Relaxed crystal structures

Fe6GeB2 (Immm), relaxed in r2SCAN:
{"group": "Immm", "cell": {"a": 6.674, "b": 7.153, "c": 7.827}, "sites": [["Fe", "8l", 0, 0.2203, 0.2468], ["Fe", "8m", 0.3001, 0, 0.3198], ["Fe", "8n", 0.289, 0.1982, 0], ["Ge", "2a", 0, 0, 0], ["Ge", "2c", 0.5, 0.5, 0], ["B", "4g", 0, 0.3685, 0], ["B", "4j", 0.5, 0, 0.1124]]}

Ti2SnB3 (P-3m1), relaxed in r2SCAN:
{"group": "P-3m1", "cell": {"a": 3.069, "c": 17.139}, "sites": [["Ti", "2c", 0, 0, 0.2228], ["Ti", "2c", 0, 0, 0.4059], ["Sn", "2d", "1/3", "2/3", 0.0854], ["B", "2d", "1/3", "2/3", 0.3123], ["B", "2d", "2/3", "1/3", 0.3118], ["B", "2d", "1/3", "2/3", 0.5001]]}

Na2Ta3B8 (R-3m), relaxed in r2SCAN:
{"group": "R-3m", "cell": {"a": 3.084, "c": 52.295}, "sites": [["Ta", "3a", 0, 0, 0], ["Ta", "6c", 0, 0, 0.0626], ["Na", "6c", 0, 0, 0.1347], ["B", "6c", 0, 0, 0.3649], ["B", "6c", 0, 0, 0.3018], ["B", "6c", 0, 0, 0.4279], ["B", "6c", 0, 0, 0.2387]]}

Hf4TlPbB6 (P3m1), relaxed in r2SCAN:
{"group": "P3m1", "cell": {"a": 3.181, "c": 18.626}, "sites": [["Tl", "1b", "1/3", "2/3", 0.0861], ["Pb", "1b", "1/3", "2/3", 0.9148], ["Hf", "1a", 0, 0, 0.2235], ["Hf", "1a", 0, 0, 0.4054], ["Hf", "1a", 0, 0, 0.5919], ["Hf", "1a", 0, 0, 0.7736], ["B", "1b", "1/3", "2/3", 0.3127], ["B", "1c", "2/3", "1/3", 0.3123], ["B", "1b", "1/3", "2/3", 0.4986], ["B", "1c", "2/3", "1/3", 0.4986], ["B", "1b", "1/3", "2/3", 0.6844], ["B", "1c", "2/3", "1/3", 0.6848]]}

Hf4Zr2TlPbB10 (P3m1), relaxed in r2SCAN:
{"group": "P3m1", "cell": {"a": 3.179, "c": 25.469}, "sites": [["Tl", "1b", "1/3", "2/3", 0.06], ["Pb", "1b", "1/3", "2/3", 0.9396], ["Zr", "1a", 0, 0, 0.16], ["Hf", "1a", 0, 0, 0.2949], ["Hf", "1a", 0, 0, 0.4309], ["Hf", "1a", 0, 0, 0.5662], ["Hf", "1a", 0, 0, 0.7023], ["Zr", "1a", 0, 0, 0.8373], ["B", "1b", "1/3", "2/3", 0.2272], ["B", "1c", "2/3", "1/3", 0.2269], ["B", "1b", "1/3", "2/3", 0.3629], ["B", "1c", "2/3", "1/3", 0.3628], ["B", "1b", "1/3", "2/3", 0.4986], ["B", "1c", "2/3", "1/3", 0.4985], ["B", "1b", "1/3", "2/3", 0.6343], ["B", "1c", "2/3", "1/3", 0.6343], ["B", "1b", "1/3", "2/3", 0.77], ["B", "1c", "2/3", "1/3", 0.7702]]}

Hf4Ti2TlPbB10 (P3m1), relaxed in r2SCAN:
{"group": "P3m1", "cell": {"a": 3.129, "c": 25.194}, "sites": [["Tl", "1b", "1/3", "2/3", 0.0639], ["Pb", "1b", "1/3", "2/3", 0.9355], ["Hf", "1a", 0, 0, 0.1669], ["Hf", "1a", 0, 0, 0.303], ["Ti", "1a", 0, 0, 0.4356], ["Ti", "1a", 0, 0, 0.5612], ["Hf", "1a", 0, 0, 0.6938], ["Hf", "1a", 0, 0, 0.8299], ["B", "1b", "1/3", "2/3", 0.2338], ["B", "1c", "2/3", "1/3", 0.2336], ["B", "1b", "1/3", "2/3", 0.3725], ["B", "1c", "2/3", "1/3", 0.3725], ["B", "1b", "1/3", "2/3", 0.4984], ["B", "1c", "2/3", "1/3", 0.4984], ["B", "1b", "1/3", "2/3", 0.6243], ["B", "1c", "2/3", "1/3", 0.6244], ["B", "1b", "1/3", "2/3", 0.7629], ["B", "1c", "2/3", "1/3", 0.7632]]}

Hf3Ti4TlPbB12 (P3m1), relaxed in r2SCAN:
{"group": "P3m1", "cell": {"a": 3.098, "c": 28.234}, "sites": [["Tl", "1b", "1/3", "2/3", 0.0577], ["Pb", "1b", "1/3", "2/3", 0.942], ["Hf", "1a", 0, 0, 0.1507], ["Ti", "1a", 0, 0, 0.2672], ["Ti", "1a", 0, 0, 0.3803], ["Hf", "1a", 0, 0, 0.4988], ["Ti", "1a", 0, 0, 0.6172], ["Ti", "1a", 0, 0, 0.7303], ["Hf", "1a", 0, 0, 0.8469], ["B", "1b", "1/3", "2/3", 0.2108], ["B", "1c", "2/3", "1/3", 0.2106], ["B", "1b", "1/3", "2/3", 0.3238], ["B", "1c", "2/3", "1/3", 0.3237], ["B", "1b", "1/3", "2/3", 0.4366], ["B", "1c", "2/3", "1/3", 0.4365], ["B", "1b", "1/3", "2/3", 0.561], ["B", "1c", "2/3", "1/3", 0.561], ["B", "1b", "1/3", "2/3", 0.6737], ["B", "1c", "2/3", "1/3", 0.6738], ["B", "1b", "1/3", "2/3", 0.7867], ["B", "1c", "2/3", "1/3", 0.7868]]}

Na4Ta3B8 (P-3m1), relaxed in r2SCAN:
{"group": "P-3m1", "cell": {"a": 3.103, "c": 23.847}, "sites": [["Ta", "1a", 0, 0, 0], ["Ta", "2c", 0, 0, 0.1366], ["Na", "2c", 0, 0, 0.2942], ["Na", "2d", "1/3", "2/3", 0.4316], ["B", "2d", "1/3", "2/3", 0.0689], ["B", "2d", "2/3", "1/3", 0.0689], ["B", "2d", "1/3", "2/3", 0.2064], ["B", "2d", "2/3", "1/3", 0.2064]]}

Hf4Ti2TlPbB10 (P3m1), relaxed in r2SCAN:
{"group": "P3m1", "cell": {"a": 3.146, "c": 24.703}, "sites": [["Tl", "1b", "1/3", "2/3", 0.0614], ["Pb", "1b", "1/3", "2/3", 0.9387], ["Ti", "1a", 0, 0, 0.1562], ["Hf", "1a", 0, 0, 0.2872], ["Hf", "1a", 0, 0, 0.4286], ["Hf", "1a", 0, 0, 0.5687], ["Hf", "1a", 0, 0, 0.7101], ["Ti", "1a", 0, 0, 0.8414], ["B", "1b", "1/3", "2/3", 0.2166], ["B", "1c", "2/3", "1/3", 0.2161], ["B", "1b", "1/3", "2/3", 0.358], ["B", "1c", "2/3", "1/3", 0.3579], ["B", "1b", "1/3", "2/3", 0.4987], ["B", "1c", "2/3", "1/3", 0.4986], ["B", "1b", "1/3", "2/3", 0.6394], ["B", "1c", "2/3", "1/3", 0.6394], ["B", "1b", "1/3", "2/3", 0.7806], ["B", "1c", "2/3", "1/3", 0.7812]]}

Hf4Ti2TlPbB10 (Pmn21), relaxed in r2SCAN:
{"group": "Pmn2_1", "cell": {"a": 3.146, "b": 24.688, "c": 5.449}, "sites": [["Tl", "2a", 0, 0.0628, 0.3347], ["Pb", "2a", 0, 0.9403, 0.3323], ["Ti", "2a", 0, 0.1572, -0.0004], ["Ti", "2a", 0, 0.8425, 0.0005], ["Hf", "2a", 0, 0.2885, 0], ["Hf", "2a", 0, 0.43, 0], ["Hf", "2a", 0, 0.57, 0], ["Hf", "2a", 0, 0.7115, 0], ["B", "2a", 0, 0.2179, 0.3332], ["B", "2a", 0, 0.2174, 0.6667], ["B", "2a", 0, 0.3593, 0.3333], ["B", "2a", 0, 0.3592, 0.6667], ["B", "2a", 0, 0.5, 0.3333], ["B", "2a", 0, 0.5, 0.6667], ["B", "2a", 0, 0.6407, 0.3333], ["B", "2a", 0, 0.6408, 0.6667], ["B", "2a", 0, 0.7821, 0.3335], ["B", "2a", 0, 0.7826, 0.6666]]}
